Relaxed structures: F-43m TiPtSn(110) on Immm Na2PtO2(001)

1 cell of TiPtSn(110) on 2 of Na2PtO2(001), with [1-10] along [010]; the film is strained by +3.9% and +1.5% in the plane and −2.3% along its normal. The learned potential PET-MAD placed the film on the substrate, for up to three pairs of terminations. DFT then relaxed up to 6 Å on each side of the interface, with the rest of the substrate held and the rest of the film rigid, and the same atoms of each slab alone.

The interface (16 Na, 16 O, 19 Pt, 11 Sn and 11 Ti atoms), relaxed in r2SCAN+rVV10:
73
Lattice="0 4.5388 0 -6.2719 0 0 0 0 53.76" pbc="T T F"
Na -3.137 0.01 6.636
Na -0.001 0.01 6.636
O -6.267 2.278 6.806
O -3.131 2.278 6.806
Pt -4.7 2.269 8.107
Pt -1.564 2.269 8.107
O -6.267 2.271 9.439
O -3.131 2.271 9.439
Na -3.139 0.001 9.824
Na -0.003 0.001 9.824
Na -4.698 2.269 11.172
Na -1.562 2.269 11.172
O -4.704 0 11.527
O -1.568 0 11.527
Pt -3.136 0 12.851
Pt 0 0 12.851
O -4.704 0 14.176
O -1.568 0 14.176
Na -4.704 2.269 14.497
Na -1.568 2.269 14.497
Na -3.136 0 15.881
Na 0 0 15.881
O -3.136 2.269 16.202
O 0 2.269 16.202
Pt -4.704 2.269 17.527
Pt -1.568 2.269 17.527
O -3.131 2.27 18.845
O -0.003 2.27 18.843
Na -6.267 0 19.19
Na -3.126 0 19.188
Na -4.702 2.27 20.503
Na -1.555 2.269 20.557
O -4.702 0.001 20.892
O -1.547 0 20.954
Pt -3.134 4.537 22.248
Pt -6.243 4.536 22.282
Na -4.782 2.266 23.466
O -1.597 4.534 23.553
Na -1.675 2.265 23.73
O -4.624 4.535 23.671
Ti -4.771 4.535 25.634
Sn -1.311 4.534 25.862
Pt -6.142 2.265 25.958
Sn -4.493 2.265 27.945
Ti -1.525 2.265 27.898
Pt -3.055 4.534 27.862
Pt -6.201 2.265 30.023
Ti -4.628 4.534 30.002
Sn -1.426 4.534 30.015
Sn -4.571 2.264 32.141
Ti -1.49 2.264 32.142
Pt -3.062 4.535 32.143
Pt -6.198 2.265 34.277
Ti -4.626 4.534 34.277
Sn -1.435 4.534 34.276
Sn -4.571 2.264 36.411
Ti -1.49 2.264 36.411
Pt -3.062 4.535 36.412
Pt -6.198 2.265 38.547
Ti -4.626 4.534 38.546
Sn -1.435 4.534 38.546
Sn -4.571 2.264 40.68
Ti -1.49 2.264 40.681
Pt -3.062 4.535 40.682
Pt -6.198 2.265 42.804
Ti -4.631 4.537 42.787
Sn -1.435 4.534 42.813
Pt -3.086 0.001 44.93
Sn -4.542 2.27 44.889
Ti -1.503 2.27 44.968
Ti -4.791 0.005 46.896
Pt -6.244 2.274 46.905
Sn -1.53 0.004 47.191

The strained slab of F-43m TiPtSn(110) alone (11 Pt, 11 Sn and 11 Ti atoms), relaxed in r2SCAN+rVV10:
33
Lattice="0 4.5388 0 -6.2719 0 0 0 0 35.84" pbc="T T F"
Sn -1.555 4.533 7.071
Pt -6.17 2.264 7.432
Ti -4.702 4.533 7.414
Ti -1.456 2.262 9.342
Sn -4.493 2.263 9.442
Pt -3.055 4.532 9.395
Pt -6.158 2.261 11.534
Ti -4.606 4.531 11.535
Sn -1.392 4.531 11.508
Sn -4.528 2.26 13.651
Ti -1.448 2.26 13.652
Pt -3.019 4.53 13.652
Pt -6.155 2.261 15.787
Ti -4.584 4.53 15.787
Sn -1.392 4.529 15.786
Sn -4.528 2.26 17.921
Ti -1.448 2.26 17.921
Pt -3.019 4.53 17.922
Pt -6.155 2.261 20.057
Ti -4.584 4.53 20.056
Sn -1.392 4.529 20.055
Sn -4.528 2.26 22.19
Ti -1.448 2.26 22.191
Pt -3.019 4.53 22.191
Pt -6.155 2.261 24.314
Ti -4.588 4.533 24.297
Sn -1.392 4.53 24.323
Sn -4.5 2.266 26.399
Pt -3.044 4.535 26.44
Ti -1.461 2.266 26.477
Ti -4.749 0.001 28.405
Pt -6.201 2.27 28.415
Sn -1.488 0 28.701
